Relaxed structures: In0.625Ga0.375As/In0.4375Al0.5625As0.75P0.25 on InP(001)

Each layer is strained to the substrate's lattice, and an alloy is one quasirandom cell.

A superlattice of the two layers (Al14As42Ga7In27P6), relaxed in r2SCAN:
96
Lattice="8.3226 0 0 0 8.3226 0 0 0 34.9702" pbc="T T T"
Ga 4.166 4.214 0.642
In 8.32 4.175 0.729
In 4.151 8.259 0.717
In 0.008 8.293 0.765
As 2.211 4.169 2.147
As 6.112 4.189 2.137
As 2.094 8.315 2.314
As 6.227 8.301 2.283
In 6.188 2.128 3.744
In 2.139 2.132 3.802
In 2.129 6.19 3.818
In 6.198 6.197 3.794
As 8.297 2.193 5.283
As 8.306 6.134 5.314
As 4.193 2.081 5.426
As 4.184 6.242 5.441
Ga 8.277 4.157 6.743
Ga 4.201 0.003 6.788
In 8.278 0.009 6.755
Ga 4.192 4.159 6.767
As 2.071 4.159 8.019
As 2.181 0.002 8.142
As 6.235 4.16 8.188
As 6.136 0.002 8.312
In 2.116 2.127 9.632
Ga 6.199 2.127 9.629
In 2.115 6.196 9.632
Ga 6.199 6.197 9.63
As 8.22 2.097 11.009
As 8.219 6.227 11.017
As 4.259 2.206 11.142
As 4.26 6.12 11.15
In 4.207 0.007 12.571
In 8.273 0.005 12.553
Ga 4.215 4.158 12.642
In 8.291 4.158 12.604
As 2.175 4.158 14.049
As 2.072 0.008 14.057
As 6.165 4.146 14.136
As 6.248 0.02 14.166
In 2.089 2.07 15.649
In 2.097 6.256 15.63
In 6.241 2.083 15.741
In 6.235 6.243 15.68
As 0.013 6.318 17.218
As 4.156 6.327 17.231
As 0.033 2.014 17.281
As 4.135 2.004 17.271
Al 4.165 8.31 18.65
In 4.131 4.181 18.724
Al 0 8.299 18.664
In 0.037 4.194 18.75
As 2.103 8.222 20.001
As 6.222 8.317 20.05
P 2.096 4.26 20.227
As 6.234 4.165 20.272
Al 6.221 2.03 21.501
In 2.109 2.061 21.522
Al 2.149 6.251 21.498
Al 6.183 6.291 21.512
As 0.004 6.352 22.755
As 8.21 1.983 22.912
P 4.168 6.255 22.857
As 4.283 2.08 23.007
Al 4.195 8.239 24.232
In 8.282 4.22 24.283
Al 4.203 4.258 24.256
Al 8.291 8.274 24.26
As 2.087 8.295 25.506
As 6.237 8.182 25.634
As 2.188 4.191 25.658
As 6.134 4.3 25.785
In 2.103 2.024 27.112
In 6.223 2.032 27.118
In 2.093 6.305 27.193
Al 6.228 6.299 27.213
P 8.215 6.35 28.552
P 4.27 6.363 28.573
As 0.005 1.981 28.674
As 4.159 1.971 28.7
In 4.168 4.245 30.009
In 8.318 4.249 30.02
Al 4.193 8.238 30.02
Al 8.285 8.231 30.019
As 2.093 8.161 31.323
P 2.089 4.291 31.451
As 6.222 8.281 31.456
As 6.237 4.171 31.59
In 2.097 2.081 32.73
Al 6.225 2.046 32.83
Al 2.14 6.202 32.833
Al 6.184 6.245 32.898
As 0.019 6.25 34.119
As 8.248 2.055 34.185
P 4.145 6.161 34.192
As 4.232 2.145 34.254
